Relaxed point defects in In2SnO5 (Pnma)

Each is one defect in a periodic cell, named by the atoms that it adds and removes. Nearby atoms may have rearranged, and its site needn't be the most stable one. Unless it was free, the lattice is the bulk crystal's, which may come from another functional.

One interstitial Sn atom (In32O80Sn17, charge +3, atomic moments summing to 0.8 μB), loosely relaxed in r2SCAN:
129
Lattice="7.2391 -7.3508 0 7.2391 7.3508 0 0 0 15.129" pbc="T T T"
O 8.188 -4.822 0.094
O 1.128 -0.927 0.114
O 8.288 2.842 0.053
O 11.284 -1.135 0.481
O 4.284 -0.9 0.569
O 3.953 2.923 0.631
O 11.059 2.649 0.877
Sn 11.689 0.797 1.049
Sn 4.455 1.001 1.045
Sn 4.343 -2.799 1.068
Sn 9.29 -1.496 1.24
Sn 4.826 4.545 1.214
In 7.725 1.201 1.303
In 7.915 -6.558 1.384
In 8.029 4.65 1.379
In 7.356 -3.353 1.464
O 9.839 0.34 2.067
O 2.748 -2.639 2.344
O 2.854 0.955 2.314
O 10.432 -2.644 2.527
O 5.89 0.93 2.52
O 5.619 -2.964 2.637
O 12.842 0.83 2.674
O 6.119 4.565 2.651
O 8.001 2.735 2.799
O 7.896 6.535 2.818
O 7.866 -4.816 2.896
O 7.927 -1.299 2.89
In 9.829 -4.611 3.67
In 2.559 -0.832 3.67
In 9.793 2.938 3.762
In 6.172 -0.935 3.945
In 9.712 -0.89 4.03
In 13.414 -0.901 4.01
In 6.109 -4.7 4.057
In 6.294 2.745 4.056
O 4.301 -0.914 4.776
O 4.349 2.771 4.77
O 11.534 -0.888 4.948
O 9.34 1.01 4.859
O 11.467 2.718 4.901
O 9.45 -2.84 4.99
O 2.255 0.952 4.989
O 9.442 4.691 4.979
O 6.406 -2.801 5.245
O 6.427 0.881 5.227
O 6.453 -6.463 5.298
O 6.443 4.65 5.281
In 11.563 -2.775 6.228
In 4.33 -2.734 6.22
In 4.316 0.93 6.171
In 11.651 0.907 6.341
Sn 8.109 -2.785 6.484
Sn 0.93 0.923 6.494
Sn 8.139 0.935 6.466
Sn 8.147 4.626 6.506
O 7.787 -0.922 6.838
O 7.676 2.776 6.796
O 7.738 -4.613 6.951
O 7.837 6.456 7.015
O 4.674 -0.894 7.441
O 4.681 2.755 7.447
O 4.685 -4.563 7.498
O 11.913 -0.969 7.536
O 9.849 0.937 7.64
O 9.819 -2.777 7.686
O 2.617 0.944 7.705
O 9.852 4.583 7.689
O 6.618 -6.431 8.159
O 6.728 -2.741 8.187
O 6.783 0.924 8.176
O 6.779 4.597 8.226
Sn 6.38 2.757 8.635
Sn 6.392 -4.584 8.684
Sn 6.367 -0.903 8.653
Sn 6.41 6.433 8.706
In 2.984 -0.897 8.958
In 10.2 -0.933 8.952
In 2.967 2.77 8.952
In 10.236 2.773 8.959
O 8.085 -0.909 9.803
O 8.103 2.772 9.823
O 8.08 -4.602 9.873
O 0.877 -0.89 9.893
O 5.1 -4.564 10.212
O 5.063 -0.885 10.171
O 12.345 -0.909 10.207
O 5.082 2.76 10.162
O 3.017 -2.743 10.331
O 10.214 -2.736 10.343
O 10.244 0.918 10.313
O 2.991 0.957 10.346
In 8.288 -2.761 11.123
In 8.289 0.967 11.072
In 1.11 0.926 11.197
In 8.372 4.605 11.159
In 11.996 0.956 11.414
In 4.771 4.573 11.388
In 4.729 -2.736 11.487
In 4.691 0.967 11.483
O 8.593 -0.833 12.344
O 6.582 0.984 12.3
O 6.654 4.589 12.309
O 6.608 -6.459 12.354
O 6.614 -2.697 12.368
O 8.628 -4.596 12.509
O 1.469 -0.908 12.531
O 8.712 2.737 12.473
O 11.814 -1.009 12.728
O 4.475 -0.891 12.796
O 11.721 2.756 12.825
O 4.395 2.917 12.832
In 6.587 -4.642 13.637
Sn 10.067 -0.885 13.592
In 6.613 2.815 13.616
In 6.516 -0.841 13.66
In 6.682 6.425 13.672
Sn 9.943 -4.512 14.016
Sn 2.816 -0.891 14.014
Sn 9.999 2.717 13.995
O 10.47 0.848 14.374
O 3.101 -2.773 14.486
O 9.582 -2.595 14.464
O 3.136 0.979 14.461
O 6.069 1.155 14.924
O 6.054 -2.925 14.98
O 13.389 0.785 15.049
O 6.298 4.635 14.98
O 8.156 -0.452 15.067

O in place of one Sn atom (In32O81Sn15, charge +4), loosely relaxed in r2SCAN:
128
Lattice="7.2391 -7.3508 0 7.2391 7.3508 0 0 0 15.129" pbc="T T T"
O 8.266 -4.414 0.007
O 0.977 -0.942 0.038
O 8.312 -0.857 0.103
O 8.35 2.704 0.166
O 11.843 -0.889 0.446
O 11.47 2.767 0.621
O 3.942 -0.864 0.726
Sn 4.473 -2.705 1.006
Sn 11.798 -2.716 1.141
Sn 11.836 0.933 1.175
Sn 4.454 0.955 1.156
In 7.938 -2.608 1.345
In 7.96 -6.415 1.431
In 7.922 0.925 1.408
In 7.92 4.535 1.384
O 3.97 2.804 1.487
O 2.814 -2.849 2.29
O 10.101 -2.381 2.28
O 10.16 0.934 2.359
O 5.785 -2.597 2.54
O 2.677 0.839 2.48
O 7.983 -4.401 2.689
O 5.78 0.874 2.663
O 13.183 0.987 2.741
O 5.837 4.604 2.703
O 7.892 6.339 2.749
O 7.949 -0.817 2.81
O 7.904 2.698 2.803
In 9.962 -4.348 3.336
In 2.571 -1.077 3.534
In 6.14 -4.366 3.671
In 9.875 -0.784 3.733
In 9.808 2.722 3.653
In 6.182 -0.872 3.899
In 6.131 2.695 3.879
In 6.249 6.301 4.024
O 4.232 -0.876 4.793
O 4.207 2.604 4.775
O 11.605 2.785 4.789
O 9.54 -2.653 4.912
O 11.675 -0.673 4.93
O 9.452 4.517 4.949
O 9.495 0.984 5.047
O 2.053 0.914 5.145
O 6.442 -2.676 5.187
O 6.536 0.872 5.291
O 6.295 4.374 5.329
O 6.509 -5.595 5.533
O 7.379 6.534 5.971
In 11.414 -2.981 6.214
In 4.202 -2.683 6.166
In 4.556 0.862 6.178
Sn 8.095 -2.865 6.337
O 1.529 0.741 6.327
In 11.487 1 6.309
O 7.209 -4.962 6.435
Sn 8.06 4.67 6.438
Sn 8.18 0.885 6.566
O 7.95 2.78 7.043
O 8.083 -1.031 7.081
O 9.602 -3.658 7.348
O 2.496 0.632 7.28
O 4.472 -4.355 7.499
O 4.761 -0.92 7.462
O 4.733 2.561 7.506
O 2.47 -2.453 7.625
O 11.578 -1.45 7.671
O 9.891 0.928 7.79
O 13.057 0.811 7.94
O 6.821 -2.952 8.055
O 6.787 4.666 8.109
O 6.829 0.853 8.248
Sn 6.463 -1.051 8.642
Sn 6.207 -4.731 8.668
Sn 13.382 -0.951 8.697
Sn 6.459 2.76 8.654
In 10.127 2.772 9.031
In 3.041 -1.026 9.064
In 10.133 -0.851 9.114
In 3.026 2.74 9.059
O 7.954 -4.847 9.726
O 7.937 6.521 9.751
O 8.065 -1 9.925
O 8.068 2.8 9.932
O 3.012 0.869 10.139
O 4.976 -4.608 10.215
O 5.104 -1.026 10.157
O 5.11 2.793 10.173
O 10.166 -2.809 10.276
O 12.216 -0.919 10.282
O 2.932 -2.768 10.373
O 10.174 0.923 10.444
In 1.016 0.851 11.138
In 8.28 -2.794 11.19
In 8.311 0.936 11.278
In 8.287 4.638 11.267
In 4.695 0.902 11.459
In 4.696 4.579 11.51
In 4.666 -2.767 11.561
In 11.931 0.922 11.575
O 8.7 -4.636 12.329
O 6.58 -2.8 12.36
O 1.613 -0.852 12.37
O 6.576 0.921 12.367
O 6.585 4.655 12.436
O 6.585 -6.475 12.451
O 8.663 -0.978 12.547
O 8.653 2.759 12.577
O 11.647 -0.964 12.811
O 4.455 -0.833 12.839
O 4.403 2.737 12.79
O 11.68 2.752 12.843
In 6.58 -0.888 13.716
In 6.633 2.735 13.735
In 6.525 -4.569 13.773
Sn 9.89 -4.541 13.894
In 6.418 6.452 13.881
Sn 10.014 -0.945 14.035
Sn 2.726 -0.831 14.031
Sn 10.013 2.732 14.075
O 3.116 -2.722 14.425
O 10.47 -2.802 14.592
O 10.408 0.882 14.557
O 3.049 1.06 14.654
O 6.181 -2.626 14.993
O 6.311 -6.294 15.126
O 6.136 0.982 15.065
O 6.217 4.379 15.088

O in place of one Sn atom (In32O81Sn15, charge -4), loosely relaxed in r2SCAN:
128
Lattice="7.2391 -7.3508 0 7.2391 7.3508 0 0 0 15.129" pbc="T T T"
O 8.28 -4.61 0.138
O 1.041 -0.921 0.129
O 8.278 -0.943 0.068
O 8.279 2.776 0.094
O 4.226 -0.924 0.539
O 4.227 2.75 0.533
O 11.376 -0.922 0.626
O 11.403 2.758 0.596
Sn 4.494 -2.755 1.126
Sn 11.709 -2.769 1.125
Sn 4.466 0.914 1.11
Sn 11.735 0.921 1.123
In 7.875 -6.438 1.416
In 7.877 -2.8 1.414
In 7.916 0.927 1.357
In 7.876 4.622 1.404
O 2.746 0.911 2.221
O 9.99 -2.794 2.267
O 2.782 -2.736 2.3
O 10.027 0.939 2.311
O 5.862 -2.725 2.568
O 5.789 0.939 2.606
O 13.075 0.904 2.588
O 5.811 4.582 2.606
O 7.88 -0.873 2.729
O 7.858 -4.619 2.824
O 7.876 2.76 2.766
O 7.861 6.419 2.789
In 9.758 -0.955 3.585
In 9.752 2.816 3.649
In 2.501 -0.874 3.716
In 9.696 -4.709 3.801
In 6.17 -0.931 3.919
In 13.42 -0.864 4.046
In 6.173 2.795 3.971
In 6.271 -4.722 4.19
O 4.304 -1.039 4.743
O 11.436 -1.022 4.741
O 11.479 2.86 4.747
O 4.283 2.848 4.774
O 9.384 -2.72 4.877
O 2.424 0.846 4.911
O 9.406 0.944 4.935
O 9.344 4.635 4.971
O 6.419 -2.729 5.216
O 6.389 0.924 5.235
O 13.314 0.838 5.259
O 6.418 4.659 5.278
O 7.908 -4.763 6.076
In 4.286 -2.79 6.127
In 11.511 -2.736 6.134
In 4.181 0.878 6.124
In 11.418 0.893 6.118
Sn 8.116 -2.809 6.42
Sn 8.082 0.955 6.459
Sn 8.09 4.764 6.555
O 7.808 -0.929 6.876
O 7.736 2.831 6.859
O 7.755 6.635 7.033
O 7.824 -5.395 7.383
O 4.71 -4.695 7.418
O 4.757 -1.124 7.396
O 11.914 -0.877 7.437
O 4.716 2.937 7.424
O 9.795 -2.793 7.637
O 9.785 0.924 7.672
O 9.857 4.556 7.677
O 3.099 0.878 7.904
O 6.853 -2.876 8.095
O 6.682 0.894 8.136
O 6.857 4.614 8.384
Sn 6.41 -0.999 8.578
Sn 6.366 2.758 8.609
Sn 6.45 6.521 8.578
Sn 6.378 -4.697 8.664
In 10.262 -0.994 8.946
In 2.982 -0.92 8.946
In 2.928 2.691 8.922
In 10.243 2.775 8.945
O 13.521 0.888 9.547
O 8.092 -0.944 9.82
O 8.104 2.676 9.84
O 8.073 -4.538 9.919
O 8.141 6.409 9.876
O 4.978 -4.327 10.099
O 12.252 -1.203 10.09
O 5.116 -0.916 10.13
O 5.117 2.671 10.176
O 10.189 -2.86 10.328
O 10.279 0.885 10.299
O 2.933 -2.706 10.367
O 2.923 0.925 10.515
In 0.963 0.905 11.096
In 8.263 4.588 11.115
In 8.309 -2.774 11.184
In 8.347 0.897 11.151
In 12.08 0.85 11.287
In 4.71 4.514 11.437
In 4.689 -2.717 11.478
In 4.723 0.901 11.468
O 6.616 0.882 12.348
O 6.593 4.524 12.347
O 6.586 -6.435 12.402
O 6.589 -2.699 12.352
O 1.347 -0.965 12.544
O 8.729 -0.915 12.451
O 8.685 2.716 12.481
O 8.599 -4.562 12.558
O 4.429 -0.921 12.798
O 11.719 -0.931 12.789
O 4.444 2.739 12.807
O 11.708 2.746 12.782
In 6.563 -4.598 13.731
In 6.56 -0.93 13.749
In 6.57 2.75 13.738
In 6.572 6.42 13.73
Sn 2.717 -0.929 13.991
Sn 10.015 -0.92 13.981
Sn 10.012 2.749 13.973
Sn 2.731 2.75 14.002
O 3.075 -2.762 14.493
O 10.33 -2.762 14.479
O 3.076 0.908 14.476
O 10.266 0.916 14.547
O 6.194 -2.786 14.992
O 6.21 0.916 15.007
O 13.425 0.91 15.012
O 6.189 4.612 15.011

O in place of one Sn atom (In32O81Sn15, charge -3, atomic moments summing to 0.9 μB), loosely relaxed in r2SCAN:
128
Lattice="7.2391 -7.3508 0 7.2391 7.3508 0 0 0 15.129" pbc="T T T"
O 8.283 -4.615 0.115
O 8.283 -0.958 0.069
O 1.043 -0.907 0.137
O 8.281 2.783 0.096
O 4.224 -0.925 0.549
O 4.221 2.752 0.547
O 11.366 -0.928 0.619
O 11.373 2.761 0.609
Sn 4.481 -2.755 1.127
Sn 11.73 -2.769 1.12
Sn 4.487 0.915 1.101
Sn 11.713 0.919 1.104
In 7.874 -6.435 1.404
In 7.887 -2.808 1.401
In 7.923 0.919 1.362
In 7.874 4.633 1.415
O 2.759 0.909 2.214
O 10.004 -2.798 2.263
O 2.767 -2.732 2.297
O 10.015 0.923 2.308
O 5.837 -2.768 2.592
O 5.801 0.918 2.605
O 13.054 0.923 2.566
O 5.832 4.595 2.6
O 7.878 -0.91 2.738
O 7.866 -4.627 2.796
O 7.871 2.754 2.763
O 7.858 6.454 2.801
In 9.763 -0.969 3.589
In 9.731 2.829 3.65
In 9.746 -4.704 3.707
In 2.5 -0.856 3.726
In 6.178 -0.936 3.932
In 6.163 -4.681 4.021
In 6.18 2.789 3.965
In 13.421 -0.846 4.061
O 4.312 -1.057 4.749
O 11.437 -1.042 4.755
O 4.296 2.87 4.75
O 11.433 2.896 4.775
O 9.372 -2.784 4.873
O 2.459 0.887 4.906
O 9.419 0.929 4.932
O 9.321 4.668 4.963
O 6.44 -2.812 5.236
O 6.402 0.922 5.235
O 13.286 0.919 5.205
O 6.415 4.661 5.276
In 4.279 -2.769 6.14
In 11.536 -2.763 6.132
In 11.418 0.904 6.131
O 7.946 -4.871 6.172
In 4.179 0.908 6.162
Sn 8.133 -2.812 6.419
Sn 8.091 0.952 6.451
Sn 8.08 4.774 6.546
O 7.807 -0.938 6.864
O 7.772 2.833 6.866
O 7.721 6.637 7.024
O 7.674 -5.549 7.299
O 4.75 -1.055 7.403
O 11.901 -0.878 7.443
O 4.746 2.852 7.4
O 4.732 -4.694 7.464
O 9.811 -2.842 7.632
O 9.793 0.935 7.666
O 9.863 4.58 7.674
O 2.934 0.922 7.885
O 6.855 -2.895 8.064
O 6.752 0.886 8.169
O 6.803 4.609 8.337
Sn 6.422 -1.003 8.58
Sn 6.397 2.746 8.609
Sn 6.432 6.517 8.585
Sn 6.336 -4.647 8.765
In 10.264 -0.99 8.945
In 2.963 -0.895 8.95
In 10.219 2.791 8.949
In 3.036 2.702 8.997
O 13.507 0.901 9.534
O 8.111 -0.971 9.811
O 8.11 2.695 9.849
O 8.085 -4.533 9.883
O 8.123 6.409 9.873
O 12.25 -1.202 10.097
O 5.132 -0.92 10.132
O 4.95 -4.308 10.158
O 5.101 2.667 10.151
O 10.204 -2.867 10.337
O 10.284 0.891 10.293
O 2.931 -2.677 10.368
O 2.938 0.915 10.521
In 0.969 0.904 11.095
In 8.274 4.601 11.137
In 8.317 -2.775 11.188
In 8.359 0.897 11.152
In 12.064 0.849 11.316
In 4.677 -2.69 11.511
In 4.735 0.894 11.489
In 4.718 4.529 11.461
O 6.632 0.879 12.343
O 6.588 -6.425 12.392
O 6.597 -2.698 12.363
O 8.739 -0.917 12.446
O 6.601 4.525 12.353
O 8.613 -4.568 12.534
O 1.347 -0.95 12.548
O 8.688 2.72 12.481
O 4.435 -0.914 12.808
O 11.726 -0.924 12.793
O 4.46 2.738 12.803
O 11.708 2.752 12.802
In 6.556 -4.595 13.731
In 6.59 2.752 13.74
In 6.572 6.433 13.736
In 6.577 -0.933 13.752
Sn 2.716 -0.919 14
Sn 10.017 -0.925 13.981
Sn 2.737 2.746 13.991
Sn 10.006 2.751 13.982
O 3.082 -2.753 14.483
O 10.345 -2.768 14.464
O 3.106 0.912 14.465
O 10.259 0.913 14.538
O 6.193 -2.791 15.012
O 6.226 0.915 15.007
O 13.414 0.913 15.004
O 6.198 4.623 15.006

Sn in place of one O atom (In32O79Sn17, charge +3, atomic moments summing to 0.9 μB), loosely relaxed in r2SCAN:
128
Lattice="7.2391 -7.3508 0 7.2391 7.3508 0 0 0 15.129" pbc="T T T"
O 8.329 -1.007 0.095
O 13.351 0.92 0.056
O 8.328 2.851 0.091
O 4.094 -0.722 0.458
Sn 1.879 0.917 0.486
O 4.099 2.568 0.461
O 11.318 -0.971 0.659
O 11.306 2.819 0.65
Sn 4.43 -2.644 1.048
Sn 11.491 0.926 1.086
Sn 4.435 4.49 1.058
Sn 4.854 0.922 1.184
In 7.835 -2.719 1.408
In 8.018 0.919 1.352
In 7.827 4.556 1.411
In 7.088 -6.434 2.064
O 9.97 -2.91 2.242
O 2.724 -2.597 2.234
O 3.017 0.919 2.257
O 9.877 0.916 2.328
O 5.675 -2.634 2.626
O 5.688 4.47 2.628
O 6.03 0.916 2.696
O 7.709 -4.536 2.829
O 7.887 -1 2.792
O 12.49 0.969 2.845
O 7.888 2.831 2.788
O 7.7 6.38 2.84
In 9.715 -4.591 3.664
In 9.756 -0.965 3.652
In 2.477 -0.928 3.666
In 9.753 2.8 3.651
In 6.165 -0.907 3.998
In 6.163 2.741 3.996
In 6.06 -4.405 4.134
In 13.336 -1.104 4.192
O 1.895 0.917 4.682
O 4.218 -0.813 4.819
O 4.215 2.641 4.817
O 9.367 -2.813 4.923
O 11.415 -1.043 4.875
O 9.478 0.916 4.947
O 11.4 2.889 4.886
O 9.354 4.65 4.912
O 13.51 0.935 5.209
O 6.361 -2.63 5.32
O 6.462 0.919 5.289
O 6.354 4.444 5.33
In 11.46 -2.851 6.21
In 4.232 -2.668 6.216
In 4.392 0.915 6.238
In 11.492 0.924 6.177
Sn 8.075 -6.432 6.375
Sn 8.123 -2.764 6.486
Sn 8.17 0.917 6.463
Sn 8.127 4.6 6.488
O 7.575 -4.597 6.722
O 7.532 6.43 6.659
O 7.86 -0.917 6.973
O 7.875 2.753 6.982
O 4.642 -4.541 7.488
O 11.877 -0.976 7.481
O 4.716 -0.911 7.486
O 2.568 0.909 7.512
O 4.713 2.746 7.488
O 9.814 -2.845 7.672
O 9.865 0.916 7.687
O 9.816 4.689 7.666
O 6.751 -6.438 8.133
O 6.826 -2.77 8.245
O 6.718 0.919 8.172
O 6.84 4.609 8.244
Sn 6.373 -4.609 8.625
Sn 6.361 6.44 8.621
Sn 6.444 -0.925 8.668
Sn 6.446 2.764 8.665
In 3.012 -0.899 8.945
In 3.008 2.734 8.943
In 10.224 -0.921 8.951
In 10.226 2.753 8.952
O 8.118 -4.634 9.791
O 0.877 -0.882 9.782
O 8.143 -0.913 9.872
O 8.144 2.75 9.871
O 5.152 -4.626 10.208
O 5.145 -0.954 10.182
O 12.384 -0.895 10.205
O 3.068 0.92 10.243
O 5.149 2.793 10.18
O 3.051 -2.761 10.314
O 10.286 -2.757 10.317
O 10.299 0.917 10.332
In 8.355 -2.777 11.111
In 1.107 0.915 11.095
In 8.358 4.613 11.109
In 8.425 0.918 11.183
In 4.867 0.92 11.345
In 4.79 -2.808 11.439
In 4.787 4.64 11.44
In 12.029 0.919 11.494
O 1.551 -0.893 12.339
O 6.72 0.921 12.335
O 8.782 -4.622 12.351
O 6.657 -2.807 12.354
O 6.657 4.646 12.353
O 6.687 -6.436 12.453
O 8.73 -0.97 12.494
O 8.731 2.808 12.491
O 11.734 -0.872 12.831
O 4.623 -0.796 12.757
O 4.618 2.641 12.757
O 11.738 2.708 12.831
In 6.727 -0.941 13.658
In 6.726 2.785 13.657
In 6.541 -4.588 13.751
Sn 2.898 -0.855 13.762
Sn 2.897 2.698 13.77
In 6.532 6.426 13.755
Sn 10.029 -0.968 14.012
Sn 10.029 2.81 14.009
O 3.266 -2.672 14.335
O 10.5 -2.835 14.35
O 10.179 0.921 14.538
O 6.179 -2.735 15.034
O 6.388 0.921 15.005
O 6.177 4.577 15.033
O 8.352 -4.505 15.084
O 1.112 -1.007 15.078

In in place of one O atom (In33O79Sn16, charge +1), loosely relaxed in r2SCAN:
128
Lattice="7.2391 -7.3508 0 7.2391 7.3508 0 0 0 15.129" pbc="T T T"
O 8.327 -1.012 0.088
O 8.319 2.859 0.081
O 4.043 -0.675 0.501
O 4.062 2.518 0.494
O 11.25 -0.992 0.68
In 1.974 0.878 0.687
O 11.226 2.841 0.68
Sn 4.406 -2.611 1.023
Sn 11.476 0.926 1.037
Sn 4.412 4.454 1.022
Sn 4.899 0.919 1.25
In 8.044 0.919 1.298
In 7.847 -2.757 1.384
In 7.836 4.6 1.388
In 7.11 -6.402 1.985
O 9.984 -2.928 2.241
O 2.732 -2.582 2.237
O 9.874 0.914 2.311
O 3.255 0.918 2.495
O 5.622 -2.617 2.631
O 5.648 4.455 2.616
O 6.19 0.915 2.679
O 7.9 -1.08 2.799
O 12.511 0.958 2.788
O 7.903 2.905 2.795
O 7.716 -4.458 2.885
O 7.715 6.319 2.875
In 9.764 -0.99 3.633
In 9.764 2.817 3.633
In 9.734 -4.611 3.653
In 2.492 -0.91 3.657
In 6.183 -0.916 3.998
In 6.188 2.751 3.997
In 6.047 -4.394 4.099
In 13.304 -1.112 4.102
O 4.237 -0.842 4.84
O 1.972 0.92 4.784
O 4.243 2.673 4.834
O 9.402 -2.824 4.942
O 11.417 -1.03 4.86
O 9.472 0.912 4.931
O 11.404 2.871 4.877
O 9.389 4.66 4.934
O 13.51 0.927 5.204
O 6.365 -2.642 5.33
O 6.449 0.913 5.299
O 6.359 4.477 5.323
In 11.472 -2.852 6.21
In 4.23 -2.665 6.217
In 4.311 0.914 6.19
In 11.505 0.919 6.177
Sn 8.035 -6.433 6.385
Sn 8.125 -2.769 6.478
Sn 8.175 0.917 6.454
Sn 8.119 4.606 6.474
O 7.588 -4.597 6.778
O 7.569 6.433 6.756
O 7.851 2.755 6.948
O 7.871 -0.921 6.964
O 4.632 -4.514 7.488
O 11.864 -0.991 7.479
O 4.709 -0.883 7.504
O 2.537 0.912 7.543
O 4.707 2.711 7.499
O 9.816 -2.855 7.673
O 9.878 0.925 7.675
O 9.806 4.689 7.668
O 6.631 -6.433 8.112
O 6.808 -2.757 8.236
O 6.821 0.917 8.224
O 6.795 4.594 8.223
Sn 6.359 -4.594 8.637
Sn 6.353 6.43 8.633
Sn 6.443 -0.917 8.675
Sn 6.441 2.753 8.669
In 3 -0.891 8.941
In 3.003 2.723 8.941
In 10.228 -0.932 8.954
In 10.23 2.766 8.955
O 8.108 -4.642 9.767
O 0.866 -0.875 9.758
O 8.156 -0.929 9.873
O 8.155 2.768 9.866
O 5.136 -4.606 10.218
O 5.161 -0.941 10.198
O 12.369 -0.911 10.212
O 3.075 0.919 10.236
O 5.162 2.78 10.194
O 10.289 -2.77 10.31
O 3.056 -2.748 10.304
O 10.299 0.918 10.328
In 8.361 -2.786 11.126
In 1.112 0.916 11.085
In 8.365 4.618 11.123
In 8.431 0.919 11.191
In 4.856 0.922 11.38
In 4.762 -2.777 11.487
In 12.021 0.921 11.507
In 4.76 4.612 11.485
O 8.797 -4.618 12.29
O 1.582 -0.904 12.263
O 6.733 0.927 12.343
O 6.653 4.643 12.349
O 6.689 -6.442 12.415
O 6.654 -2.803 12.354
O 8.733 -0.979 12.491
O 8.739 2.817 12.483
O 11.733 -0.878 12.832
O 4.622 -0.796 12.763
O 4.6 2.639 12.763
O 11.738 2.713 12.834
In 6.563 -4.596 13.746
In 6.713 -0.948 13.662
In 6.705 2.792 13.66
Sn 2.851 -0.77 13.764
Sn 2.838 2.61 13.791
In 6.549 6.437 13.752
Sn 10.03 -0.998 14.018
Sn 10.027 2.843 14.015
O 10.528 -2.879 14.289
O 3.299 -2.627 14.27
O 10.157 0.922 14.493
O 8.315 -4.413 15.011
O 6.145 -2.69 15.039
O 6.381 0.916 15.005
O 6.144 4.539 15.027
O 8.319 6.246 14.995
O 13.248 0.93 15.089

In in place of one O atom (In33O79Sn16, charge +2, atomic moments summing to 0.8 μB), loosely relaxed in r2SCAN:
128
Lattice="7.2391 -7.3508 0 7.2391 7.3508 0 0 0 15.129" pbc="T T T"
O 8.325 -1.02 0.095
O 8.323 2.863 0.087
O 4.075 -0.692 0.503
O 4.091 2.53 0.501
In 2.028 0.867 0.61
O 11.288 -0.987 0.651
O 11.269 2.828 0.658
Sn 4.427 -2.631 1.034
Sn 4.427 4.469 1.036
Sn 11.47 0.921 1.056
Sn 4.907 0.917 1.238
In 8.043 0.918 1.326
In 7.852 -2.757 1.389
In 7.84 4.597 1.389
In 7.088 -6.395 1.907
O 2.742 -2.59 2.243
O 9.991 -2.918 2.253
O 9.881 0.913 2.328
O 3.155 0.916 2.42
O 5.687 -2.665 2.611
O 5.707 4.507 2.6
O 6.146 0.916 2.7
O 7.741 -4.562 2.847
O 7.905 -1.05 2.79
O 12.525 0.944 2.798
O 7.906 2.879 2.785
O 7.74 6.438 2.827
In 9.763 -0.98 3.649
In 9.764 2.817 3.643
In 9.744 -4.602 3.668
In 2.501 -0.91 3.668
In 6.2 -0.929 4.006
In 6.205 2.764 4.007
In 6.067 -4.435 4.097
In 13.32 -1.065 4.09
O 4.256 -0.855 4.813
O 2.043 0.922 4.823
O 4.261 2.692 4.809
O 9.394 -2.819 4.937
O 11.427 -1.014 4.861
O 9.468 0.918 4.938
O 11.414 2.864 4.873
O 9.379 4.662 4.924
O 13.549 0.928 5.209
O 6.381 -2.673 5.314
O 6.448 0.913 5.293
O 6.376 4.516 5.304
In 11.486 -2.831 6.207
In 4.245 -2.677 6.213
In 4.325 0.918 6.187
In 11.503 0.922 6.18
Sn 8.069 -6.429 6.407
Sn 8.134 -2.767 6.487
Sn 8.167 0.919 6.458
Sn 8.127 4.61 6.48
O 7.618 -4.596 6.795
O 7.604 6.439 6.777
O 7.843 -0.92 6.947
O 7.819 2.76 6.926
O 4.643 -4.534 7.476
O 11.875 -0.97 7.471
O 4.702 -0.893 7.476
O 4.7 2.729 7.472
O 2.559 0.917 7.578
O 9.824 -2.829 7.677
O 9.862 0.927 7.68
O 9.816 4.668 7.669
O 6.675 -6.431 8.133
O 6.804 -2.76 8.236
O 6.785 0.919 8.203
O 6.798 4.601 8.227
Sn 6.362 -4.596 8.64
Sn 6.356 6.436 8.634
Sn 6.429 -0.917 8.658
Sn 6.427 2.757 8.65
In 2.998 -0.892 8.944
In 2.999 2.728 8.945
In 10.222 -0.925 8.953
In 10.227 2.763 8.953
O 8.101 -4.633 9.796
O 8.101 6.469 9.782
O 8.136 -0.92 9.866
O 8.136 2.76 9.856
O 5.116 -4.61 10.204
O 5.127 -0.935 10.168
O 12.352 -0.906 10.201
O 5.132 2.776 10.167
O 10.272 -2.772 10.32
O 3.038 -2.745 10.313
O 3.045 0.921 10.281
O 10.285 0.919 10.327
In 8.345 -2.774 11.118
In 1.089 0.915 11.101
In 8.344 4.606 11.107
In 8.41 0.922 11.177
In 4.849 0.922 11.363
In 4.761 -2.787 11.461
In 12.003 0.918 11.502
In 4.76 4.618 11.46
O 6.64 -2.791 12.341
O 1.5 -0.92 12.336
O 6.709 0.926 12.335
O 6.641 4.628 12.337
O 6.662 -6.443 12.422
O 8.718 -4.603 12.371
O 8.723 -0.968 12.492
O 8.729 2.807 12.485
O 4.611 -0.816 12.75
O 11.723 -0.891 12.832
O 4.589 2.658 12.754
O 11.732 2.716 12.834
In 6.576 -4.59 13.731
In 6.715 -0.945 13.658
In 6.709 2.787 13.657
In 6.556 6.423 13.735
Sn 2.863 -0.791 13.752
Sn 2.852 2.615 13.788
Sn 10.024 -0.996 14.013
Sn 10.026 2.833 14.01
O 3.252 -2.631 14.322
O 10.451 -2.886 14.352
O 10.145 0.919 14.521
O 6.165 -2.723 15.019
O 6.394 0.917 15.001
O 6.153 4.555 15.007
O 8.315 -4.542 15.118
O 1.076 -1.02 15.082
O 13.283 0.923 15.12
